Relaxed structures from a DFT study of a free-standing (111) film of 6 cation layers cut from polar orthorhombic (Pca21) Hf0.5Zr0.5O2; polar axis c, Hf and Zr in alternate planes, 1×2 cell, with 2 × (OH⁻ added on the positive face and H⁺ added on the negative face) per 91 Å² cell

They can include metastable forms, forms that only their symmetry keeps from distorting, and reference structures, such as a clean host or a free molecule. Many lattices were held, and may come from another functional. Learned potentials proposed many of the starting structures, and made any amorphous part.

A film (4 H, 24 Hf, 98 O and 24 Zr atoms), relaxed in r2SCAN+rVV10:
150
Lattice="7.1419 0 0 7.0829 12.7104 0 0 0 32.8" pbc="T T F"
H 5.734 5.356 6.994
H 9.276 11.712 6.995
O 5.731 4.607 7.599
O 9.273 10.962 7.599
O 0.76 0.355 8.057
O 8.718 5.726 8.101
O 4.302 6.71 8.057
O 12.26 12.082 8.101
O 3.67 2.544 8.258
O 7.212 8.9 8.258
Zr 3.617 4.907 8.735
Zr 7.159 11.262 8.735
Hf 5.253 1.298 9.02
Zr 1.846 1.737 9.01
O 6.88 2.606 9.008
Hf 8.795 7.654 9.02
Zr 5.388 8.092 9.01
O 10.421 8.961 9.008
Hf 7.189 4.657 9.128
Hf 10.731 11.012 9.128
O 3.376 0.312 9.652
O 6.917 6.667 9.652
O 9.091 3.753 9.791
O 12.633 10.108 9.791
O 5.052 4.699 10.098
O 8.593 11.054 10.098
O 6.373 0.053 10.266
O 9.915 6.408 10.266
O 4.639 2.073 10.915
O 8.181 8.428 10.915
O 1.596 1.438 11.037
O 5.138 7.793 11.037
O 7.25 4.636 11.31
O 10.791 10.991 11.31
Zr 3.49 0.465 11.798
Zr 7.031 6.82 11.798
Zr 5.351 3.71 11.897
Zr 8.892 10.065 11.897
Hf 8.823 3.379 11.955
Hf 12.365 9.734 11.955
Hf 7.181 0.242 12.089
Hf 10.722 6.597 12.089
O 3.334 4.514 12.208
O 6.875 10.869 12.207
O 6.972 2.305 12.588
O 10.513 8.66 12.588
O 5.463 5.784 12.78
O 9.005 12.139 12.78
O 5.177 0.224 12.89
O 8.718 6.579 12.89
O 2.866 2.046 13.14
O 6.407 8.402 13.14
O 8.177 4.089 13.888
O 11.719 10.444 13.888
O 5.162 3.445 14.003
O 8.703 9.8 14.003
O 7.258 0.301 14.322
O 10.799 6.656 14.322
Zr 7.036 2.48 14.727
Zr 10.578 8.835 14.727
Zr 8.924 5.721 14.834
Zr 12.465 12.076 14.834
Hf 5.233 5.376 14.923
Hf 8.774 11.731 14.923
Hf 3.592 2.272 15.026
Hf 7.133 8.627 15.026
O 3.368 0.17 15.06
O 6.91 6.525 15.06
O 3.378 4.317 15.551
O 6.92 10.672 15.551
O 5.449 1.446 15.707
O 8.991 7.802 15.707
O 1.601 2.222 15.82
O 5.143 8.577 15.82
O 6.425 4.067 16.099
O 9.967 10.422 16.099
O 8.718 5.469 16.944
O 4.619 6.092 16.855
O 12.259 11.824 16.944
O 8.16 12.447 16.855
O 3.668 2.311 17.266
O 7.21 8.666 17.266
Zr 3.451 4.492 17.689
Zr 6.993 10.847 17.689
Zr 1.791 1.395 17.781
Zr 5.333 7.75 17.781
Hf 5.247 1.036 17.853
Hf 8.788 7.391 17.853
O 6.927 2.18 17.989
Hf 7.147 4.287 17.975
O 10.468 8.535 17.989
Hf 10.688 10.642 17.975
O 6.931 6.334 18.493
O 10.473 12.69 18.493
O 8.999 3.47 18.659
O 12.54 9.825 18.659
O 5.158 4.218 18.769
O 8.7 10.573 18.769
O 9.996 6.093 19.037
O 13.538 12.448 19.037
O 4.651 1.727 19.799
O 8.192 8.082 19.799
O 1.609 1.151 19.908
O 5.15 7.506 19.908
O 7.217 4.334 20.213
O 10.759 10.689 20.213
Zr 3.462 0.159 20.612
Zr 7.003 6.514 20.612
Zr 5.353 3.383 20.734
Zr 8.895 9.738 20.734
Hf 8.783 3.077 20.855
O 3.341 4.197 20.934
Hf 3.568 6.327 20.907
Hf 12.325 9.433 20.855
O 6.882 10.552 20.934
Hf 7.109 12.682 20.907
O 6.94 1.987 21.457
O 10.482 8.342 21.457
O 5.404 5.49 21.585
O 8.946 11.845 21.585
O 8.728 6.187 21.693
O 12.27 12.542 21.693
O 2.907 1.751 22.001
O 6.448 8.106 22.001
O 5.157 3.195 22.83
O 8.15 3.772 22.77
O 8.699 9.55 22.83
O 11.692 10.128 22.77
O 0.109 0.035 23.17
O 3.651 6.39 23.17
Zr 8.874 5.51 23.627
Zr 12.416 11.866 23.627
Zr 7.025 2.143 23.675
Hf 5.136 5.027 23.662
Zr 10.567 8.498 23.675
Hf 8.678 11.382 23.662
Hf 3.441 2.024 23.893
O 6.838 6.129 23.941
Hf 6.983 8.38 23.893
O 10.379 12.485 23.941
O 5.287 1.163 24.44
O 3.297 4.162 24.379
O 8.829 7.518 24.44
O 6.838 10.517 24.379
O 1.586 1.853 24.657
O 5.127 8.208 24.657
O 6.251 3.729 25.02
O 9.793 10.084 25.02
H 6.718 4.023 25.806
H 10.259 10.378 25.805

A film (4 H, 24 Hf, 98 O and 24 Zr atoms), relaxed in r2SCAN+rVV10:
150
Lattice="7.1419 0 0 7.0829 12.7104 0 0 0 33" pbc="T T F"
H 7.799 3.091 6.976
H 5.722 5.294 7.212
O 8.4 3.309 7.695
O 5.738 4.527 7.798
O 4.404 6.683 8.238
O 0.918 0.142 8.313
O 8.817 5.865 8.316
O 12.232 12.054 8.375
O 3.752 2.557 8.55
O 7.163 9.015 8.481
Zr 3.624 4.879 8.915
O 10.414 9.065 8.956
Zr 1.812 1.782 9.132
Zr 7.006 11.282 9.097
Hf 7.313 4.592 9.209
Hf 8.796 7.706 9.225
Zr 5.401 8.057 9.203
Hf 5.179 1.348 9.344
O 6.788 2.557 9.503
Hf 10.812 11.002 9.53
O 6.938 6.643 9.783
O 3.367 0.307 9.929
O 9.17 3.794 10.069
O 12.578 10.076 10.114
O 8.718 10.909 10.153
O 4.968 4.751 10.346
O 9.928 6.544 10.479
O 13.448 12.696 10.526
O 8.138 8.446 11.127
O 1.572 1.453 11.237
O 4.587 2.081 11.217
O 5.159 7.773 11.249
O 7.26 4.656 11.471
O 10.796 10.994 11.605
Zr 7.045 6.784 11.956
Zr 3.449 0.502 12.066
Zr 5.373 3.749 12.088
Zr 8.872 10.061 12.119
Hf 8.817 3.391 12.151
Hf 12.388 9.689 12.242
Hf 7.18 0.289 12.338
Hf 10.73 6.584 12.302
O 6.898 10.864 12.379
O 3.324 4.531 12.468
O 6.964 2.329 12.809
O 10.507 8.656 12.805
O 5.492 5.783 13.003
O 8.969 12.135 12.986
O 5.172 0.227 13.125
O 8.71 6.587 13.099
O 2.803 2.05 13.388
O 6.419 8.384 13.369
O 8.141 4.112 14.106
O 11.74 10.427 14.131
O 5.148 3.441 14.211
O 8.703 9.8 14.222
O 7.256 0.308 14.545
O 10.803 6.664 14.538
Zr 7.029 2.498 14.948
Zr 8.918 5.724 15.042
Zr 10.571 8.827 14.954
Hf 5.231 5.374 15.135
Zr 12.462 12.087 15.062
Hf 3.588 2.282 15.249
Hf 8.767 11.728 15.151
O 3.36 0.168 15.263
O 6.905 6.526 15.304
Hf 7.13 8.619 15.256
O 3.371 4.322 15.764
O 6.918 10.672 15.771
O 5.444 1.447 15.931
O 8.988 7.8 15.93
O 1.591 2.234 16.048
O 5.138 8.575 16.046
O 6.405 4.063 16.324
O 9.96 10.422 16.321
O 4.608 6.092 17.073
O 8.155 12.448 17.073
O 8.711 5.465 17.16
O 12.251 11.824 17.166
O 3.662 2.311 17.483
O 7.206 8.665 17.49
Zr 3.445 4.493 17.902
Zr 6.986 10.845 17.909
Zr 1.783 1.398 18.002
Zr 5.325 7.745 18.002
Hf 5.24 1.036 18.076
Hf 8.782 7.385 18.074
O 6.919 2.18 18.215
Hf 7.141 4.287 18.196
O 10.46 8.533 18.211
Hf 10.682 10.641 18.2
O 6.925 6.332 18.715
O 10.465 12.689 18.714
O 8.994 3.47 18.881
O 12.534 9.824 18.88
O 5.15 4.218 18.99
O 8.692 10.573 18.989
O 9.99 6.09 19.256
O 13.532 12.446 19.256
O 4.642 1.726 20.019
O 8.186 8.079 20.02
O 1.602 1.15 20.128
O 5.143 7.504 20.128
O 7.211 4.333 20.433
O 10.752 10.687 20.434
Zr 3.454 0.158 20.834
Zr 6.996 6.513 20.835
Zr 5.346 3.383 20.953
Zr 8.887 9.736 20.954
Hf 8.777 3.076 21.074
Hf 3.561 6.325 21.126
Hf 12.318 9.43 21.075
Hf 7.103 12.681 21.126
O 3.334 4.196 21.158
O 6.875 10.55 21.155
O 6.933 1.986 21.676
O 10.475 8.34 21.677
O 5.398 5.489 21.805
O 8.939 11.844 21.804
O 8.722 6.185 21.914
O 12.263 12.54 21.913
O 2.898 1.748 22.222
O 6.44 8.104 22.222
O 5.151 3.193 23.049
O 8.143 3.771 22.99
O 8.692 9.548 23.05
O 11.685 10.126 22.99
O 0.103 0.034 23.389
O 3.645 6.389 23.39
Zr 8.869 5.508 23.848
Zr 12.41 11.864 23.848
Zr 7.019 2.141 23.894
Hf 5.13 5.025 23.881
Zr 10.56 8.496 23.895
Hf 8.671 11.38 23.881
Hf 3.434 2.022 24.114
Hf 6.976 8.377 24.115
O 6.831 6.128 24.161
O 10.373 12.483 24.16
O 3.29 4.16 24.597
O 6.832 10.516 24.597
O 5.281 1.16 24.66
O 8.823 7.516 24.661
O 1.579 1.852 24.878
O 5.12 8.207 24.879
O 6.245 3.727 25.239
O 9.786 10.083 25.239
H 6.71 4.02 26.024
H 10.252 10.376 26.024

A film (4 H, 24 Hf, 98 O and 24 Zr atoms), relaxed in r2SCAN+rVV10:
150
Lattice="7.1419 0 0 7.0829 12.7104 0 0 0 32.9" pbc="T T F"
H 5.695 5.254 6.989
H 12.107 10.225 6.994
O 11.578 9.747 7.641
O 5.619 4.666 7.746
O 1.098 0.052 8.115
O 8.668 5.688 8.205
O 12.359 12.211 8.236
O 4.095 6.799 8.259
O 3.635 2.504 8.366
O 7.264 9.04 8.413
O 6.939 2.535 8.945
Zr 3.541 4.93 8.881
Zr 5.287 8.201 9.037
Zr 7.074 11.285 8.953
Hf 5.225 1.366 9.147
Zr 1.863 1.649 9.092
Hf 7.168 4.651 9.213
Hf 8.758 7.662 9.184
Hf 10.861 10.963 9.318
O 10.291 8.987 9.533
O 6.87 6.691 9.694
O 3.438 0.276 9.796
O 9.071 3.723 9.893
O 12.651 10.156 10.036
O 8.721 11.009 10.083
O 5.025 4.663 10.196
O 6.477 0.104 10.358
O 9.796 6.351 10.432
O 4.664 2.078 11.045
O 1.626 1.433 11.138
O 5.11 7.79 11.122
O 8.085 8.433 11.063
O 7.234 4.633 11.382
O 10.843 11.027 11.483
Zr 3.507 0.466 11.931
Zr 7 6.815 11.868
Zr 8.938 10.061 11.949
Hf 8.826 3.38 12.045
Zr 5.347 3.727 12.026
Hf 12.391 9.706 12.117
Hf 7.211 0.253 12.223
Hf 10.703 6.609 12.202
O 3.331 4.514 12.328
O 6.917 10.871 12.273
O 6.984 2.314 12.69
O 10.506 8.665 12.705
O 5.455 5.783 12.888
O 9.013 12.131 12.877
O 5.209 0.23 13.005
O 8.688 6.587 13.008
O 2.86 2.053 13.254
O 6.377 8.376 13.272
O 8.165 4.095 13.987
O 11.738 10.441 14.023
O 5.163 3.442 14.119
O 8.704 9.795 14.09
O 7.279 0.306 14.437
O 10.791 6.657 14.423
Zr 7.044 2.487 14.837
Zr 10.571 8.834 14.842
Zr 8.912 5.723 14.936
Hf 5.228 5.381 15.037
Hf 8.782 11.716 15.024
Zr 12.478 12.084 14.952
Hf 3.593 2.272 15.139
Hf 7.137 8.624 15.137
O 3.374 0.166 15.154
O 6.903 6.524 15.193
O 3.375 4.317 15.656
O 6.928 10.672 15.657
O 5.455 1.445 15.818
O 8.991 7.801 15.821
O 1.603 2.229 15.933
O 5.14 8.577 15.936
O 6.423 4.066 16.209
O 9.96 10.417 16.21
O 4.61 6.093 16.963
O 8.166 12.444 16.96
O 8.716 5.465 17.053
O 12.26 11.821 17.053
O 3.668 2.306 17.373
O 7.211 8.667 17.375
Zr 3.447 4.49 17.794
Zr 6.997 10.845 17.795
Zr 1.79 1.39 17.891
Zr 5.333 7.749 17.889
Hf 5.248 1.034 17.965
Hf 8.787 7.387 17.963
O 6.927 2.178 18.101
Hf 7.148 4.286 18.085
O 10.466 8.533 18.103
Hf 10.689 10.638 18.087
O 6.929 6.332 18.602
O 10.475 12.686 18.604
O 9 3.467 18.769
O 12.542 9.824 18.768
O 5.156 4.216 18.875
O 8.7 10.572 18.879
O 9.994 6.089 19.146
O 13.541 12.445 19.144
O 4.649 1.724 19.907
O 8.189 8.08 19.908
O 1.61 1.147 20.015
O 5.15 7.503 20.016
O 7.217 4.332 20.321
O 10.759 10.686 20.322
Zr 3.462 0.156 20.723
Zr 7.002 6.512 20.723
Zr 5.352 3.381 20.839
Zr 8.894 9.735 20.842
Hf 8.783 3.074 20.962
O 3.341 4.194 21.044
Hf 3.568 6.325 21.014
Hf 12.325 9.429 20.963
O 6.882 10.549 21.044
Hf 7.111 12.679 21.015
O 6.94 1.984 21.562
O 10.481 8.339 21.564
O 5.404 5.487 21.692
O 8.946 11.842 21.693
O 8.729 6.185 21.801
O 12.271 12.539 21.8
O 2.904 1.747 22.11
O 6.446 8.103 22.111
O 5.158 3.191 22.935
O 8.15 3.77 22.877
O 8.699 9.547 22.937
O 11.692 10.125 22.878
O 0.111 0.033 23.279
O 3.652 6.389 23.279
Zr 8.875 5.508 23.734
Zr 12.417 11.863 23.735
Zr 7.026 2.14 23.781
Hf 5.137 5.023 23.769
Zr 10.568 8.495 23.783
Hf 8.678 11.378 23.77
Hf 3.441 2.022 24.002
O 6.838 6.126 24.048
Hf 6.982 8.377 24.003
O 10.38 12.481 24.048
O 5.288 1.16 24.546
O 3.297 4.158 24.484
O 8.829 7.515 24.547
O 6.838 10.514 24.485
O 1.586 1.851 24.768
O 5.127 8.207 24.769
O 6.251 3.725 25.126
O 9.792 10.081 25.127
H 6.719 4.021 25.91
H 10.261 10.376 25.911
